Relaxed structures: amorphous Ge16Ag13Te42Se29

A learned potential made each cell by melting and quenching, and DFT then relaxed it at 0 K.

A cell of the glass, with its volume free (Ag12Ge16Se28Te41), relaxed in r2SCAN+rVV10:
97
Lattice="14.259 0 0 0 14.259 0 0 0 14.259" pbc="T T T"
Se 5.195 11.001 0.332
Ge 6.4 2.44 0.829
Te 14.17 11.259 1.028
Se 12.99 2.918 1.194
Ge 7.247 10.281 1.238
Se 1.295 0.608 1.345
Te 10.752 10.942 1.438
Ag 10.299 2.405 1.516
Te 5.078 0.428 1.868
Te 2.107 4.312 1.878
Se 4.021 6.075 2.035
Te 10.754 6.513 2.074
Ge 2.271 7.787 2.121
Se 6.458 8.194 2.136
Te 2.055 12.549 2.143
Te 7.069 4.462 2.321
Se 11.654 -0.001 2.648
Ge 13.689 1.227 2.715
Ge 11.085 8.88 3.107
Te 8.271 11.757 3.122
Te 0.394 6.318 3.159
Se 2.831 9.497 3.682
Se 10.711 3.451 3.945
Ge 5.199 9.146 3.942
Te 12.403 12.034 3.903
Se 7.908 0.706 4.298
Te 13.382 8.97 4.366
Te 4.491 2.822 4.501
Te 9.563 5.972 4.628
Te 5.803 11.56 4.653
Se 0.241 1.827 4.804
Te 9.345 8.969 5.074
Ag 2.829 0.816 5.3
Ge 9.525 2.042 5.397
Te 5.231 7.102 5.657
Ge 6.44 1.786 5.872
Te 13.308 4.368 5.922
Te 2.134 12.501 5.876
Ag 13.828 13.712 5.96
Ag 10.824 11.193 6.22
Ag 3.491 4.639 6.279
Se 10.98 0.511 6.524
Te 1.155 6.122 6.647
Ag 11.794 8.371 6.648
Se 8.036 3.34 6.781
Ag 7.013 10.358 6.894
Te 11.006 5.682 7.055
Se 5.326 0.186 7.286
Se 8.68 12.301 7.409
Te 3.488 8.934 7.539
Ge 0.108 10.082 7.452
Te 7.228 7.664 7.551
Se 1.913 2.185 7.703
Se 12.611 11.821 8.15
Te 11.888 2.008 8.39
Te 2.729 12.794 8.627
Te 0.025 0.68 8.685
Te 4.995 5.086 8.718
Se 13.237 8.399 8.981
Ge 1.253 5.364 9.204
Se 1.996 10.434 9.286
Te 8.707 0.993 9.545
Ge 6.289 14.175 9.484
Ge 4.089 7.426 9.642
Ge 8.669 11.632 9.648
Se 13.25 4.763 9.694
Te 9.475 9.167 9.828
Ge 11.92 10.192 9.782
Te 2.95 3.379 9.937
Se 6.367 11.915 10.285
Te 9.38 5.017 10.482
Se 1.941 7.115 10.683
Te 7.307 3.064 10.797
Se 5.035 1.084 11.08
Ag 7.76 7.034 11.096
Te 10.275 13.164 11.117
Te 5.588 8.542 11.473
Ge 13.41 3.824 11.877
Se 12.03 11.162 11.945
Se 11.56 2.364 12.039
Se 0.898 2.329 12.381
Se 4.164 4.657 12.449
Te 2.761 12.932 12.394
Te 1.02 10.903 12.666
Te 12.143 7.878 12.811
Ag 9.625 3.799 13.063
Ag 1.911 5.727 13.336
Ge 13.299 1.088 13.626
Te 13.446 5.655 13.73
Ag 5.012 6.985 13.801
Ag 9.692 7.179 13.765
Te 5.824 13.333 13.75
Te 2.621 8.541 13.921
Se 8.941 9.878 13.911
Te 8.517 1.351 14.017
Se 4.286 2.823 13.951
Te 7.558 5.458 14

A cell of the glass, with its volume free (Ag14Ge16Se30Te43), relaxed in r2SCAN+rVV10:
103
Lattice="14.5692 0 0 0 14.5692 0 0 0 14.5692" pbc="T T T"
Te 12.938 5.094 0.109
Te 3.428 1.94 0.206
Se 9.544 7.321 0.217
Ge 8.771 10.893 0.182
Te 9.466 2.996 0.512
Se 1.252 3.307 0.491
Se 9.112 13.39 0.54
Te 13.839 7.686 0.709
Te 3.798 6.055 0.794
Se 14.482 0.387 0.959
Ge 10.505 5.315 1.124
Te 2.459 14.112 1.321
Se 5.251 13.353 1.369
Te 0.356 10.786 1.458
Ge 13.405 12.896 1.481
Te 11.306 1.639 2.143
Ge 2.153 4.704 2.281
Ag 8.54 8.865 2.31
Se 5.967 9.983 2.433
Te 6.923 1.068 2.523
Te 5.95 6.248 2.517
Ag 13.138 3.596 2.664
Ge 4.373 11.766 2.999
Ag 12.577 7.978 3.242
Te 10.64 10.515 3.195
Se 12.461 13.306 3.64
Te 10.825 5.873 3.669
Ag 1.974 10.998 3.712
Te 0.161 5.523 3.838
Se 3.113 3.192 3.909
Ge 4.981 8.346 3.851
Se 2.658 8.384 3.857
Te 7.942 3.176 4.197
Te 8.195 11.878 4.275
Ag 5.359 4.395 4.433
Ag 10.886 2.984 4.488
Te 5.175 0.496 4.621
Te 14.146 0.332 4.763
Te 8.375 7.224 4.767
Se 13.841 9.328 5.143
Se 5.505 12.6 5.16
Ge 1.662 4.216 5.623
Ge 11.67 10.076 5.57
Te 1.417 12.941 5.729
Te 9.051 14.004 5.883
Se 5.935 8.343 6.046
Ge 7.36 1.5 6.152
Ag 2.635 8.068 6.531
Ag 7.93 10.148 6.47
Se 12.905 5.928 6.61
Se 11.825 12.125 6.82
Se 0.519 2.659 6.895
Te 11.683 2.429 7.02
Te 8.713 4.902 6.977
Te 5.748 5.143 7.064
Te 10.251 8.417 7.098
Se 2.82 5.583 7.181
Se 5.556 2.596 7.639
Te 2.893 10.555 7.601
Ge 14.146 12.421 7.601
Te 14.215 7.75 7.736
Te 9.134 2.257 8.149
Ag 11.515 4.864 8.558
Te 2.606 0.349 8.83
Te 7.91 11.748 8.813
Se 12.019 9.04 8.925
Te 13.428 0.03 8.972
Ag 1.703 3.708 9.05
Te 5.184 13.884 9.073
Te 0.698 10.673 9.209
Te 10.412 12.775 9.497
Te 14.271 5.739 9.83
Se 5.659 9.357 9.991
Te 6.283 1.485 10.404
Se 4.635 6 10.46
Se 12.327 2.549 10.654
Ge 7.834 4.443 10.722
Ag 11.592 7.078 10.708
Ge 7.974 9.828 10.713
Se 8.688 6.865 10.889
Te 10.635 4.446 11.186
Te 3.272 3.893 11.301
Se 9.769 14.558 11.315
Ge 14.394 14.387 11.441
Te 2.322 0.665 11.548
Se 0.907 7.206 11.675
Ge 4.81 8.002 11.732
Te 3.173 11.635 11.815
Se 13.96 12.183 12.338
Te 13.382 8.513 12.598
Se 7.331 11.456 12.691
Se 6.373 0.571 12.902
Ge 8.258 13.659 12.877
Te 13.08 1.513 12.957
Ag 1.459 5.005 13.032
Ge 7.917 6.624 13.141
Se 7.185 4.416 13.19
Te 2.936 9.238 13.161
Ag 4.975 12.834 13.369
Se 6.254 8.181 13.659
Se 11.037 10.458 13.749
Te 11.848 12.922 13.739
Ag 1.638 12.114 14.01

A cell of the glass, with its volume free (Ag12Ge16Se28Te41), relaxed in r2SCAN+rVV10:
97
Lattice="14.2003 0 0 0 14.2003 0 0 0 14.2003" pbc="T T T"
Te 4.22 10.536 0.004
Te 10.137 1.293 0.072
Se 6.257 1.573 0.123
Ag 1.489 7.549 0.149
Ge 13.987 4.044 0.206
Te 13.372 9.323 0.311
Te 7.136 12.014 0.79
Se 13.973 1.633 0.865
Se 8.673 3.799 1.235
Ag 12.147 11.733 1.261
Se 2.772 4.105 1.747
Ge 8.869 13.8 1.706
Se 0.468 12.887 2.041
Se 9.95 8.182 2.23
Ag 11.809 1.047 2.44
Ge 12.384 8.197 2.493
Te 12.79 5.542 2.701
Ag 3.618 10.119 2.654
Ag 9.936 5.487 2.803
Te 1.95 7.859 2.828
Se 3.757 2.375 3.007
Se 10.541 12.792 3.018
Te 7.331 1.189 3.161
Se 5.806 6.052 3.185
Ge 3.426 5.802 3.297
Te 5.552 12.826 3.794
Te 1.769 11.77 3.994
Se 0.186 2.243 4.086
Te 12.981 9.984 4.32
Te 10.594 2.583 4.447
Ge 2.355 2.826 4.874
Te 5.32 10.135 4.97
Te 10.137 9.687 5.182
Ag 3.286 13.782 5.18
Ge 6.493 5.403 5.384
Se 8.852 5.881 5.399
Se 2.705 5.11 5.47
Te 7.666 13.8 5.513
Ge 12.889 3.369 5.551
Te 12.872 5.947 5.689
Te 12.573 13.045 5.74
Se 6.243 3.135 5.975
Ag 7.875 10.923 6.309
Ge 8.168 8.077 6.527
Te 10.426 0.748 6.609
Te 1.401 8.435 6.647
Se 2.855 1.573 6.8
Te 3.219 10.553 6.836
Te 5.622 7.142 7.167
Ag 10.644 11.606 7.259
Te 11.793 8.9 7.573
Ge 4.342 3.538 7.706
Se 0.008 13.513 7.663
Se 13.201 2.625 7.772
Te 5.103 13.459 7.936
Ag 9.732 5.047 7.981
Te 8.494 2.55 8.062
Se 2.013 6.724 8.458
Te 12.466 4.902 8.693
Te 7.268 11.947 8.771
Te 9.466 7.748 8.89
Se 10.557 13.201 9.405
Te 7.208 5.645 9.548
Ge 12.923 13.313 9.702
Se 2.021 3.576 9.779
Te 5.695 2.357 9.887
Te 3.014 13.456 9.866
Se 12.805 7.951 10.105
Te 4.893 9.373 10.057
Ge 1.036 7.75 10.398
Ge 11.479 10.159 10.4
Te 9.73 1.866 10.533
Ge 3.282 1.845 10.664
Te 2.29 10.016 10.751
Se 13.915 0.954 10.952
Se 13.547 11.403 10.953
Ag 13.946 4.011 11.137
Te 9.175 4.607 11.376
Te 4.946 6.643 11.587
Te 7.719 9.908 11.774
Ag 4.601 12.599 11.939
Ag 7.445 1.377 12.045
Se 1.304 6.203 12.148
Te 7.401 12.634 12.253
Se 2.691 1.942 12.971
Se 12.022 3.967 12.966
Te 10.263 10.141 13.092
Ge 13.682 0.128 13.206
Se 5.413 4.509 13.156
Te 12.369 6.666 13.281
Se 11.471 13.386 13.304
Ge 7.697 4.861 13.617
Se 7.86 7.26 13.55
Te 1.25 12.4 13.804
Te 4.119 0.167 14.137
Ge 10.109 7.711 14.095
Te 4.325 7.779 14.13

A cell of the glass, with its volume free (Ag14Ge16Se30Te43), relaxed in r2SCAN+rVV10:
103
Lattice="14.57 0 0 0 14.57 0 0 0 14.57" pbc="T T T"
Te 11.823 9.63 0.041
Se 1.448 11.103 0.09
Se 9.541 12.55 0.692
Ge 1.165 13.401 0.797
Te 2.904 7.293 0.865
Te 3.928 2.876 1.141
Ag 1.697 4.699 1.115
Te 13.95 6.496 1.126
Ge 9.146 0.315 1.312
Ge 5.823 4.749 1.501
Te 13.231 13.872 1.615
Te 14.412 2.3 1.716
Te 6.697 0.89 1.842
Ag 0.53 9.268 1.798
Te 3.714 10.652 1.758
Te 11.252 5.619 1.914
Ag 5 13.347 1.871
Te 12.82 10.958 2.308
Se 7.979 4.235 2.408
Se 6.421 11.033 2.455
Te 5.038 6.99 2.578
Ag 11.963 2.982 2.961
Se 10.61 0.726 3.109
Te 2.523 13.525 3.098
Te 9.421 9.709 3.664
Te 1.356 1.482 3.914
Se 2.135 4.834 4.012
Te 14.515 5.917 4.378
Se 4.936 2.786 4.502
Te 0.301 8.644 4.483
Ge 7.195 3.424 4.556
Te 10.796 6.146 4.649
Ag 12.07 8.686 4.748
Ge 5.944 10.478 4.692
Te 10.027 12.104 4.845
Se 3.74 9.748 5.056
Ag 13.99 0.08 5.244
Se 8.446 1.49 5.311
Se 7.595 8.846 5.312
Te 14.306 11.922 5.28
Se 5.74 12.682 5.686
Te 11.695 3.659 5.807
Ag 3.695 4.473 6.023
Se 7.746 5.246 6.001
Te 11.942 10.958 6.526
Te 4.808 7.448 6.603
Te 3.776 11.769 7.195
Te 12.383 0.892 7.308
Se 2.024 1.128 7.304
Te 14.209 4.575 7.316
Ag 1.243 13.086 7.303
Te 6.914 1.607 7.418
Te 5.795 4.975 7.694
Se 1.651 9.117 7.836
Ag 7.077 13.385 7.861
Ge 14.542 2.089 8.147
Te 10.301 7.244 8.1
Te 2.393 4.937 8.446
Te 9.4 9.833 8.351
Se 9.627 13.306 8.455
Ge 3.273 7.529 8.819
Se 8.57 2.379 9.214
Se 12.986 9.115 9.245
Te 12.399 13.12 9.343
Te 3.722 1.458 9.394
Te 4.593 13.342 9.466
Se 8.606 6.142 9.652
Se 11.363 3.875 9.771
Ge 0.583 9.922 9.804
Te 0.651 12.564 10.086
Ge 9.282 0.295 10.173
Se 5.02 10.218 10.341
Se 0.253 1.922 10.504
Te 11.284 10.506 10.619
Te 5.512 7.786 10.825
Ge 13.369 3.734 10.965
Te 14.543 6.067 10.951
Ge 9.86 4.949 11.397
Se 8.331 11.746 11.511
Se 7.488 14.004 11.498
Se 5.655 2.193 11.675
Te 11.365 0.465 11.789
Te 1.656 8.812 11.922
Ge 3.203 11.035 11.852
Se 7.831 8.197 12.088
Se 2.58 4.563 12.284
Ag 8.056 3.536 12.512
Se 10.968 6.814 12.646
Ag 3.824 6.937 12.848
Te 13.283 11.144 12.818
Ge 4.477 3.565 13.199
Ge 13.125 5.977 13.16
Se 13.018 3.559 13.332
Te 2.266 0.178 13.479
Ag 1.126 2.711 13.589
Ag 7.017 1.125 13.674
Se 6.259 5.194 13.722
Ge 4.656 10.448 13.848
Ge 7.76 11.748 13.834
Se 5.586 12.761 13.783
Ag 11.761 13.225 13.83
Te 9.913 1.937 13.893
Te 7.168 9.194 14.384

A cell of the glass, with its volume free (Ag12Ge16Se28Te41), relaxed in r2SCAN+rVV10:
97
Lattice="14.2662 0 0 0 14.2662 0 0 0 14.2662" pbc="T T T"
Te 6.209 2.634 0.08
Te 6.392 9.538 0.323
Ge 1.229 11.672 0.502
Ag 13.831 5.174 0.625
Te 12.18 13.086 0.6
Se 3.551 12.028 0.75
Se 0.213 9.548 0.906
Ag 11.418 1.464 1.008
Se 10.162 3.644 1.073
Ag 7.517 4.829 1.06
Se 0.989 2.962 1.235
Se 2.465 7.545 1.443
Te 9.86 9.799 1.388
Te 7.243 13.084 1.413
Te 4.387 5.683 1.616
Te 0.322 13.552 2.032
Ge 6.274 1.143 2.265
Te 12.168 6.588 2.442
Se 3.926 0.848 2.574
Se 5.554 9.459 2.701
Ge 11.114 11.727 2.675
Ag 3.149 3.47 2.842
Ge 10.418 4.659 3.173
Ge 6.094 11.748 3.307
Te 12.271 1.274 3.637
Ge 1.756 7.934 3.679
Te 7.957 5.414 3.871
Se 7.409 2.12 4.048
Te 9.838 13.703 4.007
Se 0.638 4.322 4.166
Se 1.523 10.227 4.215
Se 12.573 10.736 4.216
Ge 14.036 6.554 4.279
Te 8.455 8.164 4.424
Te 4.169 13.17 4.444
Te 11.187 3.238 5.226
Te 7.934 11.63 5.183
Se 3.466 7.389 5.263
Ag 6.861 0.046 5.549
Te 1.237 0.584 5.61
Te 4.239 4.048 5.599
Ge 2.805 9.556 6.108
Ge 1.708 4.203 6.285
Te 10.445 7.4 6.251
Te 10.96 10.66 6.432
Se 4.668 10.996 6.372
Se 13.356 6.81 6.578
Te 11.157 13.628 6.636
Te 4.813 1.672 6.944
Se 1.037 12.718 6.909
Se 0.855 2.34 7.483
Se 13.196 10.243 7.67
Se 1.057 5.928 7.771
Te 5.992 6.452 7.773
Ag 8.924 0.375 7.997
Te 7.175 8.9 7.989
Te 7.88 3.047 8.241
Ge 3.155 12.06 8.213
Se 1.925 9.777 8.298
Te 6.485 13.321 8.279
Ag 9.906 8.364 8.923
Ge 3.449 2.811 9.141
Te 9.527 11.136 9.148
Te 12.074 3.974 9.212
Te 12.121 12.616 9.502
Te 3.688 6.745 9.693
Te 12.624 8.447 9.803
Se 13.903 0.499 9.925
Ge 9.596 4.259 9.881
Se 8.789 6.49 10.339
Te 5.976 10.033 10.265
Ge 5.695 0.342 10.365
Te 6.14 2.966 10.434
Te 3.125 0.45 10.462
Te 10.175 0.119 10.654
Ge 12.174 1.864 10.806
Se 1.404 7.225 11.254
Te 1.327 3.617 11.411
Ag 10.738 9.792 11.399
Ag 13.47 10.537 11.421
Te 5.372 7.68 11.675
Se 9.508 3.728 12.212
Se 0.965 12.086 12.42
Se 6.498 13.524 12.369
Ge 9.83 6.097 12.518
Te 12.329 6.838 12.482
Ag 0.004 0.213 12.72
Ag 1.4 9.196 12.808
Te 8.189 0.973 13.133
Se 12.714 2.292 13.081
Ge 1.449 5.648 13.118
Te 4.07 10.267 13.155
Te 9.702 11.351 13.333
Se 3.96 5.306 13.393
Te 2.152 1.901 13.473
Ag 12.131 9.231 13.893
Se 8.601 6.96 14.261

A cell of the glass, with its volume free (Ag14Ge16Se30Te43), relaxed in r2SCAN+rVV10:
103
Lattice="14.5464 0 0 0 14.5464 0 0 0 14.5464" pbc="T T T"
Se 0.784 11.396 0.078
Se 8.868 5.277 0.631
Te 6.974 2.346 0.832
Ge 9.672 7.523 0.77
Te 1.467 1.149 0.93
Ag 3.516 12.01 0.863
Te 13.924 4.631 1.029
Se 6.854 13.471 1.089
Te 4.212 0.084 1.27
Te 5.601 6.409 1.29
Ge 12.012 14.016 1.35
Te 12.147 7.618 1.549
Te 10.193 12.154 1.665
Te 10.677 1.614 1.759
Te 4.397 9.561 1.88
Te 8.252 8.998 2.377
Ag 6.471 11.328 2.525
Se 3.081 3.375 2.74
Ge 3.91 5.544 3.144
Te 11.186 9.724 3.069
Se 6.847 2.955 3.237
Te 1.988 7.391 3.239
Se 13.579 13.517 3.152
Se 13.869 10.032 3.442
Te 2.539 11.711 3.429
Te 14.316 5.717 3.613
Ag 4.815 1.347 3.802
Te 9.399 5.904 3.89
Te 14.127 1.354 3.985
Te 11.452 4.021 4.116
Ag 11.023 12.828 4.353
Ag 4.316 9.948 4.6
Ag 1.532 3.435 4.752
Ag 8.903 3.207 4.969
Te 3.179 13.888 4.976
Se 5.279 5.247 5.137
Te 7.237 11.873 5.185
Te 6.609 8.46 5.267
Te 8.715 14.302 5.28
Ge 13.389 10.008 5.768
Se 12.411 1.044 5.941
Ag 2.173 7.672 6.014
Ag 8.983 9.778 6.179
Te 10.209 7.11 6.267
Se 11.297 11.057 6.262
Te 5.88 1.176 6.365
Ag 12.439 5.247 6.604
Ag 4.916 12.603 6.736
Te 14.043 7.659 6.769
Te 0.385 11.73 7.024
Se 3.585 2.286 7.064
Te 7.407 3.599 7.223
Te 0.571 4.058 7.174
Te 4.013 5.853 7.21
Te 3.26 9.997 7.169
Ag 9.684 2.183 7.794
Ge 13.303 2.334 7.781
Te 5.557 8.311 7.832
Te 9.682 14.003 7.868
Te 8.365 6.245 8.197
Se 11.591 3.67 8.661
Se 14.096 0.519 9.124
Te 3.271 13.527 9.126
Te 12.334 8.564 9.218
Te 8.381 10.22 9.198
Ge 13.736 10.82 9.228
Ge 3.824 1.541 9.333
Te 5.737 12.199 9.4
Ag 7.551 14.318 9.577
Se 1.534 6.795 10.128
Se 12.112 12.351 10.098
Te 6.202 2.079 10.313
Ge 10.845 10.35 10.538
Se 1.238 10.764 10.515
Se 2.339 2.978 10.625
Ge 3.429 8.354 10.607
Se 4.392 6.028 10.755
Se 6.768 6.022 10.845
Ge 7.735 8.235 10.901
Ge 0.545 1.45 11.058
Se 13.446 4.729 11.294
Se 9.886 7.285 11.381
Se 1.539 13.985 11.875
Te 9.525 2.605 12.015
Se 8.238 13.212 11.984
Ge 0.447 6.392 12.175
Se 13.62 2.707 12.524
Ge 1.008 9.864 12.708
Te 5.152 1.21 12.798
Se 13.748 8.317 12.902
Se 10.827 10.657 12.922
Se 7.162 9.26 12.983
Se 3.042 8.733 13.066
Se 4.558 11.77 13.07
Ge 9.484 8.738 13.24
Ge 6.27 13.325 13.298
Ag 2.581 2.852 13.445
Te 10.759 4.393 13.591
Se 12.778 14.087 13.616
Te 9.445 0.359 13.841
Ge 0.525 13.729 13.987
Te 5.364 4.251 14.055
Te 1.719 5.41 14.271
